Relaxed structures: amorphous SiO2/HfO2 with an oxide layer of 50% Mo and 50% Pa

Each slab has the added oxide between SiO2 below and HfO2 above. Learned potentials melted, quenched and relaxed it. DFT then relaxed only its middle, for up to 12 steps.

A slab (Hf24Mo4O118Pa4Si24), relaxed in r2SCAN:
174
Lattice="10.5 0 0 0 10.5 0 0 0 30" pbc="T T F"
O 9.19 0.723 5.098
O 6.332 1.3 5.077
O 3.861 0.31 5.24
O 1.359 10.039 5.324
O 3.289 8.157 5.504
O 3.444 5.372 5.656
Si 7.74 1.018 5.851
Si 4.929 1.329 5.931
Si 2.856 9.693 5.886
Si 10.483 0.13 5.969
O 4.402 2.863 6.011
Si 3.821 6.833 6.283
O 5.456 6.79 6.3
Si 3.469 4.04 6.606
O 7.414 4.981 6.57
O 7.447 10.14 6.633
O 1.947 3.514 6.656
O 8.003 7.577 6.666
O 0.426 1.409 6.839
O 7.867 2.301 6.838
O 9.841 3.925 6.804
O 9.927 9.384 6.842
Si 6.879 6.454 6.995
Si 0.567 2.962 7.23
Si 8.284 3.799 7.266
Si 8.409 9.022 7.271
O 5.157 0.792 7.464
O 3.045 9.826 7.517
O 3.082 6.84 7.761
O 3.98 4.497 8.111
O 5.314 8.679 8.284
Si 4.472 10.071 8.29
O 6.716 6.516 8.614
O 0.556 2.949 8.848
O 8.104 3.951 8.857
Si 3.425 5.809 8.915
O 8.279 9.181 8.863
Si 5.705 7.513 9.387
O 2.07 5.403 9.647
O 4.407 0.032 9.827
O 4.422 6.664 9.876
O 2.25 1.383 10.035
Si 0.936 2.282 10.261
Si 7.623 4.288 10.396
Si 8.066 8.746 10.397
O 5.984 4.553 10.567
O 6.612 8.028 10.608
Si 3.628 1.047 10.812
O 9.299 7.887 11.036
O 10.352 1.361 11.074
O 4.413 2.432 11.086
Si 1.882 4.949 11.182
O 8.592 5.437 11.15
O 7.868 10.142 11.167
O 1.24 3.479 11.306
O 7.846 3.029 11.363
Si 4.828 3.931 11.597
O 3.432 4.818 11.733
O 0.729 5.974 11.701
Si 9.674 6.487 11.822
O 3.347 0.182 12.15
Si 10.261 1.298 12.697
Si 7.64 10.361 12.731
O 5.531 3.839 13.05
O 6.854 1.182 13.066
O 9.281 10.472 13.211
O 1.203 1.065 13.363
O 9.535 2.518 13.403
O 9.661 6.874 13.436
Si 2.409 10.447 13.438
Pa 7.513 3.151 13.471
O 1.518 9.064 13.503
O 6.86 9.151 13.456
O 6.784 6.479 13.599
O 8.487 4.812 14.42
Mo 6.589 7.741 14.668
O 3.265 0.038 14.777
Pa 10.337 8.982 14.779
O 4.819 7.738 14.941
O 0.603 4.662 15.203
Mo 9.836 5.748 15.22
O 8.42 8.427 15.293
O 7.264 2.108 15.536
O 0.458 7.294 15.646
O 0.848 0.107 16.121
O 4.537 1.79 16.255
O 9.876 2.645 16.319
O 6.701 6.85 16.441
Hf 3.049 0.352 16.712
O 9.012 5.833 16.844
Mo 6.123 2.188 16.875
Pa 4.205 7.435 17.149
O 5.194 9.243 17.134
O 2.821 5.856 17.229
Mo 0.145 1.501 17.281
O 2.048 2.005 17.323
O 6.125 3.881 17.407
O 2.619 8.948 17.369
O 9.25 0.443 17.739
Si 7.78 6.823 17.736
O 6.414 1.002 18.142
O 8.876 7.924 18.238
O 6.552 7.606 18.784
O 3.864 0.324 18.886
O 0.22 2.755 18.901
Pa 2.527 4.409 18.858
O 7.722 5.545 18.904
O 4.496 5.613 19.017
O 0.852 0.243 19.06
O 4.253 3.081 19.113
O 0.603 5.331 19.107
Hf 5.766 9.604 19.147
O 0.765 8.206 19.319
O 4.084 8.22 19.297
Hf 9.589 9.511 19.303
O 7.733 2.961 19.432
Hf 6.008 4.229 19.531
Hf 9.367 4.246 19.558
Hf 2.388 9.447 19.588
O 7.646 9.957 19.713
Hf 4.052 1.655 20.615
O 2.522 5.744 20.613
Hf 7.62 7.077 20.632
Hf 7.556 1.35 20.706
Hf 0.682 1.648 20.675
Hf 0.661 6.794 20.686
O 5.682 0.467 20.766
O 9.471 0.576 20.803
Hf 4.32 6.83 20.751
O 2.323 3.051 20.865
O 9.323 5.784 20.875
O 2.41 0.46 21.03
O 6.085 5.69 20.98
O 5.832 2.961 21.138
O 5.907 8.277 21.143
O 9.358 8.28 21.086
O 9.643 3.133 21.186
O 2.454 8.188 21.211
O 0.665 1.867 22.784
O 4.162 1.867 22.785
O 7.664 1.867 22.785
O 0.666 7.118 22.788
O 4.163 7.117 22.789
O 7.661 7.119 22.789
O 0.663 4.388 22.977
O 4.163 4.389 22.981
O 7.664 4.389 22.979
O 0.663 9.638 22.979
O 4.166 9.641 22.978
O 7.662 9.639 22.982
Hf 2.413 3.271 23.269
Hf 5.913 3.272 23.269
Hf 9.413 3.271 23.269
Hf 2.414 8.521 23.272
Hf 5.912 8.52 23.275
Hf 9.413 8.521 23.273
Hf 0.664 0.606 24.365
Hf 4.165 0.606 24.367
Hf 7.664 0.604 24.368
Hf 0.664 5.854 24.367
Hf 4.163 5.855 24.37
Hf 7.663 5.855 24.368
O 2.412 1.895 24.742
O 5.914 1.889 24.736
O 9.413 1.891 24.738
O 2.413 7.145 24.744
O 5.91 7.14 24.744
O 9.414 7.142 24.742
O 2.411 4.704 24.796
O 5.914 4.7 24.798
O 9.414 4.702 24.796
O 5.912 9.949 24.803
O 2.415 9.955 24.795
O 9.414 9.951 24.8

A slab (Hf24Mo4O118Pa4Si24), relaxed in r2SCAN:
174
Lattice="10.5 0 0 0 10.5 0 0 0 30" pbc="T T F"
O 3.067 4.83 5.015
O 5.625 4.54 5.135
O 4.667 7.1 5.083
O 2.52 8.545 5.21
O 5.421 1.825 5.396
O 1.335 2.779 5.425
Si 4.436 5.567 5.529
O 0.04 7.7 5.545
O 4.965 9.688 5.528
O 0.708 10.421 5.467
O 9.241 5.176 5.655
Si 4.02 8.399 5.819
O 3.071 0.876 5.916
O 7.597 3.036 5.894
Si 1.106 8.886 5.927
Si 1.522 1.25 6.03
Si 5.995 3.208 6
Si 2.011 4.146 6.057
Si 4.64 0.647 6.161
Si 10.241 6.297 6.323
O 1.077 5.396 6.511
Si 8.636 4.002 6.625
O 4.352 5.691 7.15
O 9.753 3.099 7.366
O 2.792 3.655 7.41
O 3.855 8.33 7.449
O 5.402 3.393 7.524
O 1.115 1.322 7.575
O 1.316 8.785 7.554
O 5.012 0.699 7.745
O 9.558 6.74 7.742
O 7.817 4.798 7.781
Si 4.153 4.334 8.009
Si 10.461 2.067 8.383
Si 2.661 8.774 8.471
Si 8.626 5.834 8.711
O 9.258 1.115 8.968
O 2.971 10.223 9.094
Si 4.319 0.614 9.184
O 4.139 4.715 9.547
O 0.684 2.799 9.61
O 7.58 6.635 9.66
O 2.589 7.746 9.714
O 3.808 2.034 9.798
O 9.647 5.126 9.781
O 5.361 10.464 10.251
Si 8.974 0.685 10.504
O 8.52 9.653 10.635
Si 4.412 4.992 11.106
Si 0.535 2.427 11.177
Si 7.225 6.391 11.234
O 10.392 0.946 11.282
O 7.851 1.534 11.349
Si 2.991 7.646 11.29
Si 3.493 2.263 11.389
Si 9.765 4.994 11.402
O 5.872 5.572 11.367
O 3.38 6.108 11.612
O 4.196 8.651 11.68
O 1.986 2.61 11.793
O 9.998 3.463 11.835
Si 4.821 10.129 11.76
O 4.358 3.554 11.874
O 8.335 5.473 11.988
O 7.141 7.836 11.975
Si 8.421 8.851 12.042
O 3.853 0.885 12.126
O 0.485 5.792 12.084
O 9.727 7.972 12.143
O 1.786 8.08 12.239
Si 0.515 7.262 12.801
O 5.898 10.235 12.932
O 8.293 9.8 13.34
Pa 7.395 1.351 13.396
O 1.341 0.742 13.705
O 9.307 1.572 14.178
O 0.489 7.246 14.377
Mo 0.405 1.09 15.042
O 6.491 6.682 15.127
O 6.777 0.835 15.185
Pa 6.862 8.904 15.304
O 0.024 3.375 15.36
O 7.83 4.462 15.758
O 8.629 8.251 15.842
O 0.175 10.021 15.802
O 4.762 4.771 15.86
O 1.751 1.8 16.173
Hf 0.153 7.786 16.261
Mo 6.231 5.402 16.375
Mo 9.494 4.111 16.522
O 5.282 8.655 16.504
O 10.047 5.806 16.616
O 4.696 1.823 16.871
O 8.49 2.22 16.887
O 2.027 7.884 16.919
O 7.204 9.945 17.348
Mo 3.059 1.819 17.483
O 2.809 0.006 17.716
Pa 6.879 1.589 17.807
O 2.751 3.645 17.836
O 6.342 3.814 17.837
O 6.177 6.47 17.844
O 9.996 3.642 18.186
O 10.498 8.43 18.305
Hf 2.069 8.882 18.598
Pa 5.992 8.707 18.687
O 4.023 8.188 19.136
O 5.377 0.361 19.165
O 3.043 1.824 19.382
O 7.935 8.041 19.435
O 8.201 0.348 19.503
O 4.314 5.538 19.606
O 0.819 10.428 19.657
Hf 2.812 4.051 19.791
Hf 6.125 4.414 19.802
O 8.063 5.248 19.771
O 0.974 5.471 19.755
Hf 9.525 9.33 19.784
O 7.002 2.582 19.991
Hf 9.918 4.166 20.123
O 1.239 3.086 20.554
O 4.574 3.218 20.633
O 2.213 7.967 20.643
Hf 4.469 1.228 20.847
O 5.934 7.855 20.84
Hf 4.106 6.986 20.941
Hf 7.87 6.765 21.113
Hf 0.874 1.213 21.168
Hf 7.945 1.307 21.242
O 9.535 2.509 21.176
O 9.729 7.858 21.168
Hf 0.897 6.678 21.357
O 9.643 0.042 21.646
O 2.736 0.502 21.644
O 6.238 5.47 21.594
O 6.144 0.441 21.695
O 9.657 5.43 21.709
O 2.699 5.544 21.668
O 0.911 3.716 23.287
O 4.408 3.714 23.288
O 7.908 3.715 23.287
O 0.91 8.966 23.285
O 4.408 8.964 23.286
O 7.91 8.965 23.284
O 0.911 0.993 23.48
O 4.411 0.992 23.481
O 7.91 0.991 23.479
O 0.911 6.242 23.48
O 4.41 6.24 23.483
O 7.911 6.241 23.479
Hf 2.659 5.128 23.772
Hf 6.16 5.128 23.771
Hf 9.661 5.128 23.771
Hf 2.66 10.379 23.77
Hf 6.159 10.379 23.769
Hf 9.661 10.379 23.768
Hf 0.911 2.464 24.869
Hf 4.41 2.463 24.871
Hf 7.91 2.463 24.87
Hf 0.91 7.715 24.87
Hf 4.411 7.714 24.871
Hf 7.911 7.714 24.867
O 2.657 3.759 25.247
O 6.16 3.76 25.246
O 9.66 3.757 25.243
O 2.658 9.009 25.244
O 6.161 9.009 25.243
O 9.659 9.008 25.241
O 2.661 1.317 25.294
O 6.16 1.318 25.294
O 9.66 1.317 25.293
O 2.66 6.567 25.296
O 6.162 6.569 25.294
O 9.66 6.567 25.295

A slab (Hf24Mo4O118Pa4Si24), relaxed in r2SCAN:
174
Lattice="10.5 0 0 0 10.5 0 0 0 30" pbc="T T F"
O 4.816 9.271 5.114
O 5.303 1.534 5.24
O 2.946 6.941 5.337
O 7.318 10.379 5.325
O 1.127 8.597 5.428
O 5.71 4.229 5.541
Si 5.718 0.02 5.688
O 1.994 0.681 5.758
O 5.503 6.865 5.822
Si 4.252 7.87 5.83
O 0.053 6.23 5.904
O 7.854 5.862 6.04
Si 1.434 7.113 6.023
O 9.991 10.393 6.031
Si 5.011 2.874 6.122
O 3.381 3.003 6.088
O 0.699 2.908 6.198
Si 8.499 0.38 6.337
O 8.59 2.023 6.315
Si 6.28 5.552 6.329
Si 1.025 9.971 6.257
Si 2.096 2.129 6.514
Si 9.253 5.872 6.872
Si 9.8 2.844 7.045
O 5.594 0.103 7.311
O 3.852 8.416 7.297
O 9.397 4.352 7.411
O 1.685 7.072 7.643
O 5.571 2.79 7.667
O 1.512 9.627 7.787
O 8.112 10.235 7.78
O 6.005 5.307 7.93
O 2.183 1.842 8.118
O 9.069 6.907 8.136
Si 2.499 8.381 8.178
O 10.091 1.973 8.381
Si 6.66 10.375 8.493
Si 5.738 3.947 8.806
Si 1.009 1.932 9.239
O 6.144 9.023 9.281
O 4.249 3.963 9.446
Si 9.022 7.389 9.668
O 9.535 8.934 9.657
O 6.859 0.893 9.762
O 6.934 3.783 9.83
O 2.656 8.445 9.765
O 7.495 6.953 9.996
O 0.657 0.659 10.15
O 1.642 3.17 10.13
Si 6.312 7.928 10.473
Si 3.146 3.653 10.582
Si 10.175 9.989 10.716
O 4.982 7.057 10.821
O 9.847 6.76 10.912
Si 2.357 9.031 11.246
Si 7.42 0.838 11.304
Si 7.46 3.82 11.348
O 3.037 5.156 11.269
O 8.865 0.09 11.468
O 8.911 4.482 11.498
O 3.789 2.642 11.643
O 0.787 9.187 11.6
O 3.316 10.25 11.604
O 7.687 2.325 11.818
O 6.881 8.517 11.867
Si 9.4 5.859 12.192
O 6.37 4.596 12.276
Mo 3.902 6.386 12.31
O 2.844 7.812 12.261
O 6.283 0.334 12.358
Pa 4.256 1.083 13.019
O 1.468 1.432 13.143
O 0.165 5.74 13.138
O 8.121 6.301 13.168
O 5.516 6.726 13.389
Si 6.694 5.568 13.569
O 3.187 5.777 13.784
Pa 6.88 8.986 13.953
O 9.687 9.165 14.05
O 5.406 2.398 14.064
O 4.715 9.874 14.395
O 1.467 3.824 14.49
O 1.657 7.863 14.608
Mo 1.334 2.09 14.727
Hf 1.21 5.936 14.78
O 6.548 4.779 14.946
O 3.136 1.478 15.064
O 7.513 10.415 15.156
O 10.149 1.885 15.305
Mo 0.253 8.85 15.357
O 7.28 7.656 15.48
O 1.42 10.21 15.744
Hf 5.879 3.072 15.863
O 10.283 6.874 15.897
Hf 3.78 10.468 16.25
O 2.635 5.713 16.365
O 5.449 0.977 16.466
O 7.664 2.528 16.593
O 3.804 8.487 16.765
O 9.589 9.099 16.798
O 1.542 2.686 16.907
O 4.204 3.328 16.957
Hf 7.364 0.517 17.125
Hf 9.928 2.606 17.258
Mo 3.458 6.847 17.429
Pa 8.406 7.364 17.401
Si 2.972 2.64 17.74
O 9.566 4.444 17.763
O 6.96 9.143 17.916
O 3.15 0.979 18.061
O 9.113 1.008 18.116
O 7.299 5.91 18.168
O 4.857 6.199 18.198
O 2.322 7.04 18.757
O 6.4 0.943 18.915
O 9.808 6.782 19.028
O 0.195 2.643 19.257
O 2.885 3.124 19.303
O 9.562 9.576 19.718
O 5.952 3.936 19.85
Pa 9.784 4.569 19.888
Hf 6.404 9.499 19.873
Hf 6.275 5.895 19.985
Hf 9.643 1.021 20.137
O 7.369 7.815 20.12
O 4.531 8.758 20.054
Hf 2.819 1.44 20.303
O 8.406 2.766 20.347
Hf 6.473 2.189 20.466
Hf 3.086 7.544 20.602
Hf 9.923 7.952 20.623
O 1.288 8.341 20.845
O 1.077 0.654 20.866
O 4.617 0.857 20.88
O 0.825 5.496 20.92
O 8.078 5.463 20.927
O 4.429 6.016 20.904
O 7.749 0.332 20.965
O 2.762 1.744 22.545
O 6.258 1.741 22.547
O 9.762 1.74 22.551
O 2.764 6.994 22.553
O 6.26 6.99 22.556
O 9.759 6.99 22.555
O 2.757 4.467 22.747
O 6.258 4.466 22.747
O 9.763 4.463 22.746
O 6.261 9.713 22.745
O 9.759 9.714 22.742
O 2.758 9.719 22.75
Hf 1.008 0.33 23.032
Hf 4.511 0.328 23.033
Hf 8.009 0.329 23.032
Hf 1.009 5.579 23.04
Hf 4.508 5.58 23.04
Hf 8.011 5.58 23.038
Hf 2.759 2.991 24.132
Hf 6.257 2.993 24.13
Hf 9.76 2.994 24.133
Hf 2.759 8.244 24.137
Hf 6.26 8.242 24.137
Hf 9.76 8.246 24.134
O 1.017 1.698 24.505
O 4.511 1.698 24.505
O 8.002 1.701 24.502
O 4.51 6.947 24.515
O 8.011 6.95 24.511
O 1.016 6.951 24.509
O 1.008 4.138 24.565
O 4.505 4.138 24.561
O 8.011 4.14 24.558
O 1.005 9.391 24.559
O 4.511 9.388 24.558
O 8.01 9.392 24.558

A slab (Hf24Mo4O118Pa4Si24), relaxed in r2SCAN:
174
Lattice="10.5 0 0 0 10.5 0 0 0 30" pbc="T T F"
O 3.835 1.949 5.141
O 5.42 7.312 5.139
O 4.566 9.791 5.223
O 7.179 9.641 5.301
O 4.214 4.76 5.388
O 2.009 0.063 5.574
O 0.617 8.298 5.631
O 9.753 10.49 5.632
O 2.869 7.014 5.678
Si 5.799 8.831 5.705
Si 3.579 0.453 5.784
O 0.619 5.64 5.767
Si 4.319 6.324 5.883
O 7.817 1.751 5.99
Si 3.627 3.347 5.986
Si 8.202 0.136 6.113
Si 0.658 9.84 6.129
O 2.006 3.444 6.164
Si 1.352 7.005 6.227
O 9.778 3.491 6.274
Si 0.667 4.243 6.597
Si 8.435 2.931 6.974
O 5.976 8.555 7.298
O 3.978 0.544 7.362
O 4.425 3.103 7.382
O 7.401 4.099 7.497
O 4.625 6.351 7.485
O 0.725 9.852 7.738
O 8.092 10.269 7.707
O 1.272 7.04 7.86
Si 4.677 1.736 8.22
O 0.771 4.534 8.195
O 8.822 2.155 8.341
Si 5.634 7.336 8.311
O 6.238 1.427 8.544
Si 1.191 8.539 8.648
Si 7.788 0.97 8.756
O 6.863 6.361 8.761
Si 6.95 4.755 8.95
O 2.652 9.022 9.157
O 5.483 4.338 9.51
O 3.948 1.727 9.621
Si 1.549 4.463 9.6
O 4.831 7.819 9.614
O 3.002 5.218 9.663
O 0.263 8.275 9.955
O 1.744 2.943 10.167
O 7.94 4.366 10.182
O 7.902 0.498 10.287
Si 3.557 8.465 10.384
Si 4.349 4.878 10.541
O 0.554 5.202 10.611
Si 3.121 2.375 10.815
O 2.401 7.727 11.326
O 4.246 9.478 11.401
O 3.918 3.628 11.476
O 4.884 6.092 11.478
Si 0.815 8.09 11.488
Si 7.361 0.913 11.774
Si 7.895 4 11.781
O 5.748 0.992 11.885
O 3.045 1.226 11.927
O 7.854 2.426 12.04
Si 0.156 5.255 12.152
Si 4.351 0.304 12.301
O 9.256 4.559 12.447
O 0.056 6.871 12.36
O 0.168 9.249 12.396
O 0.143 1.858 12.556
O 6.704 4.738 12.581
O 7.14 7.373 12.647
Si 6.008 6.202 12.684
O 7.924 10.294 12.803
O 1.196 4.507 13.159
Pa 8.882 8.526 13.474
Mo 0.739 2.774 13.83
O 4.25 0.016 13.874
O 5.108 6.398 14.041
O 2.646 8.277 14.15
O 2.122 1.907 14.461
O 8.977 6.652 14.832
O 9.995 2.783 15.104
Mo 3.775 7.272 15.053
O 9.598 9.351 15.162
Pa 2.845 10.365 15.47
O 6.322 2.671 15.908
O 2.862 6.249 16.065
O 4.433 8.555 16.066
O 4.053 1.064 16.586
Mo 8.969 6.429 16.627
O 0.936 0.896 16.657
O 1.855 9.013 16.685
O 3.957 3.857 16.86
O 8.742 4.639 16.983
Mo 5.158 2.561 17.116
O 1.078 4.015 17.146
O 7.596 7.397 17.098
O 10.335 7.483 17.076
Hf 10.298 9.712 17.065
O 8.941 0.788 17.24
Hf 10.167 2.53 17.166
O 5.92 1.356 18.489
O 5.922 3.667 18.579
Pa 2.455 4.285 18.645
O 3.733 6.161 18.689
Pa 2.484 7.884 18.848
O 9.032 9.308 18.756
Hf 7.77 0.617 18.949
O 0.871 2.285 18.948
O 3.542 2.384 18.884
O 8.736 2.696 18.861
O 8.987 6.155 18.939
O 1.018 9.717 18.944
O 3.623 9.709 18.894
O 1.212 6.148 18.952
O 6.523 9.443 19.027
O 6.447 6.167 19.109
Hf 7.701 4.496 19.198
Hf 2.41 0.806 19.435
Hf 7.666 7.781 19.377
Hf 5.156 2.545 20.34
O 9.141 0.755 20.508
O 3.897 4.307 20.465
Hf 4.987 6.038 20.452
Hf 10.354 6.06 20.501
O 3.918 7.844 20.539
Hf 10.244 9.511 20.549
Hf 5.098 9.64 20.466
Hf 10.151 2.612 20.553
O 9.106 4.381 20.73
O 3.907 0.843 20.803
O 1.118 4.268 20.804
O 9.127 7.81 20.842
O 1.196 7.875 20.839
O 6.485 0.885 20.896
O 6.468 4.238 20.925
O 1.158 0.793 21.005
O 6.399 7.857 20.996
O 0.04 2.565 22.595
O 5.286 2.581 22.593
O 0.044 6.068 22.596
O 5.289 6.071 22.594
O 0.037 9.574 22.589
O 5.287 9.569 22.586
O 2.564 2.575 22.793
O 7.814 2.575 22.788
O 2.567 6.072 22.789
O 7.819 6.069 22.783
O 2.564 9.574 22.781
O 7.811 9.57 22.793
Hf 1.449 0.823 23.075
Hf 6.702 0.823 23.075
Hf 1.451 4.323 23.081
Hf 6.698 4.323 23.078
Hf 1.452 7.823 23.073
Hf 6.7 7.818 23.075
Hf 4.035 2.575 24.179
Hf 9.285 2.57 24.177
Hf 4.037 6.074 24.179
Hf 9.284 6.069 24.176
Hf 4.035 9.572 24.169
Hf 9.287 9.57 24.174
O 0.078 0.818 24.549
O 5.328 0.825 24.542
O 0.079 7.825 24.543
O 5.329 7.823 24.546
O 2.888 0.821 24.6
O 8.139 0.824 24.602
O 0.078 4.319 24.55
O 2.888 4.326 24.61
O 5.329 4.326 24.553
O 8.137 4.323 24.605
O 2.888 7.827 24.6
O 8.138 7.816 24.602

A slab (Hf24Mo4O118Pa4Si24), relaxed in r2SCAN:
174
Lattice="10.5 0 0 0 10.5 0 0 0 30" pbc="T T F"
O 3.696 0.195 5.126
O 1.957 2.213 5.164
O 0.95 10.071 5.213
O 6.264 9.827 5.327
O 7.103 7.134 5.5
O 8.821 9.131 5.509
Si 2.177 0.62 5.586
O 6.562 4.452 5.594
O 9.173 5.46 5.59
O 1.336 4.87 5.68
O 0.394 7.495 5.841
O 3.919 3.954 5.939
Si 5.102 0.3 5.983
Si 2.313 3.588 6.03
Si 7.601 5.665 6.037
Si 7.304 8.705 5.955
Si 10.387 9.056 5.997
O 5.554 1.892 6.103
Si 0.138 5.901 6.191
Si 5.445 3.518 6.397
O 2.238 0.575 7.195
O 10.259 9.547 7.54
O 4.855 10.169 7.467
O 2.057 3.175 7.578
O 6.982 8.707 7.568
O 7.612 5.646 7.659
O 0.058 5.784 7.805
O 5.776 3.847 7.987
Si 1.889 1.726 8.262
O 1.739 7.855 8.303
Si 5.565 8.991 8.333
O 4.657 7.613 8.372
O 0.335 1.472 8.659
Si 6.919 4.729 8.791
Si 1.335 6.432 8.784
Si 10.296 10.442 8.868
O 2.898 5.704 9.069
Si 4.34 6.42 9.428
O 8.867 0.212 9.65
O 2.864 1.624 9.562
O 5.771 5.605 9.63
O 7.864 3.984 9.82
O 5.947 9.375 9.839
O 0.744 9.717 9.966
O 0.535 6.28 10.241
O 4.179 7.029 10.947
Si 3.318 1.244 11.042
Si 8.71 0.664 11.204
O 4.853 0.788 11.165
Si 5.866 10.034 11.282
Si 8.151 3.766 11.4
O 1.321 4.077 11.378
O 8.672 2.249 11.512
Si 0.327 5.373 11.518
Si 0.887 9.932 11.544
O 7.327 0.019 11.774
O 2.254 0.292 11.785
O 9.317 4.83 11.806
O 10.021 0.172 12.036
O 3.427 2.585 11.996
O 6.8 3.924 12.328
Si 4.587 7.53 12.394
O 1.031 8.565 12.354
O 5.244 9.012 12.37
Si 2.3 3.645 12.557
O 0.858 6.093 12.901
O 5.756 6.627 13.143
O 3.378 4.673 13.19
Si 1.63 7.461 13.344
O 3.249 7.495 13.289
Pa 5.145 3.539 13.647
O 1.421 2.865 13.679
O 6.192 1.667 14.175
O 8.192 6.272 14.411
O 1.016 10.439 14.376
O 8.918 3.585 14.53
Si 6.54 6.417 14.532
O 8.911 0.873 14.749
O 1.329 7.744 14.924
O 6.039 4.95 15.12
Pa 0.323 2.03 15.21
O 4.009 2.937 15.248
Mo 7.297 1.029 15.448
Mo 9.116 5.037 15.473
O 0.427 4.763 15.565
O 6.195 7.329 15.8
O 3.374 9.408 15.786
Mo 1.613 9.598 15.817
O 6.78 9.974 16.094
O 9.972 9.474 16.366
O 3.61 6.074 16.491
O 1.613 0.773 16.642
O 9.864 6.758 16.631
O 7.459 2.146 16.759
O 9.96 2.544 16.859
O 8.179 4.696 16.942
Pa 1.69 6.018 17.039
O 4.801 0.984 17.193
Hf 5.577 5.935 17.212
Hf 3.877 2.782 17.273
O 1.466 8.281 17.394
O 2.134 3.871 17.549
Pa 4.915 9.538 17.488
Mo 9.677 8.294 17.633
O 5.172 4.077 17.749
O 7.99 8.308 18.133
O 5.178 7.698 18.237
Hf 8.603 3.119 18.488
O 10.307 4.418 18.765
O 2.975 1.959 19.017
O 6.741 6.039 18.985
O 2.731 6.535 18.954
O 0.004 6.999 19.048
O 10.372 9.443 19.016
O 10.024 1.772 19.223
O 3.258 9.614 19.17
O 7.007 2.271 19.275
Hf 1.201 2.96 19.289
O 5.961 9.831 19.426
Hf 1.625 8.372 19.578
Hf 6.873 8.026 19.922
O 8.425 4.319 20.344
Hf 10.058 5.617 20.463
Hf 9.977 0.249 20.65
Hf 3.058 0.623 20.57
Hf 6.773 0.829 20.575
O 4.742 4.389 20.641
O 1.516 4.474 20.61
O 8.178 9.667 20.571
Hf 6.565 5.114 20.737
Hf 3.183 5.594 20.681
O 8.31 6.875 21.014
O 5.286 7.021 21.03
O 1.404 9.812 20.951
O 4.883 1.384 21.124
O 1.411 1.804 21.054
O 1.533 7.026 21.151
O 8.537 1.609 21.251
O 3.196 0.504 22.746
O 6.701 0.504 22.747
O 10.199 0.503 22.747
O 3.204 5.754 22.747
O 6.705 5.754 22.743
O 10.201 5.753 22.745
O 3.205 3.031 22.947
O 6.706 3.032 22.944
O 10.204 3.032 22.945
O 3.204 8.283 22.941
O 6.702 8.282 22.938
O 10.204 8.281 22.941
Hf 1.453 1.92 23.232
Hf 4.956 1.921 23.231
Hf 8.454 1.919 23.233
Hf 1.454 7.17 23.228
Hf 4.953 7.17 23.226
Hf 8.453 7.17 23.226
Hf 3.205 4.505 24.333
Hf 6.706 4.509 24.331
Hf 10.204 4.505 24.333
Hf 3.202 9.757 24.331
Hf 6.702 9.754 24.33
Hf 10.202 9.756 24.331
O 1.451 0.551 24.705
O 4.95 0.552 24.703
O 8.452 0.552 24.707
O 1.454 5.801 24.701
O 4.956 5.802 24.7
O 8.453 5.805 24.704
O 1.453 3.359 24.76
O 4.957 3.362 24.757
O 8.455 3.362 24.757
O 1.452 8.61 24.753
O 4.953 8.61 24.754
O 8.451 8.611 24.75
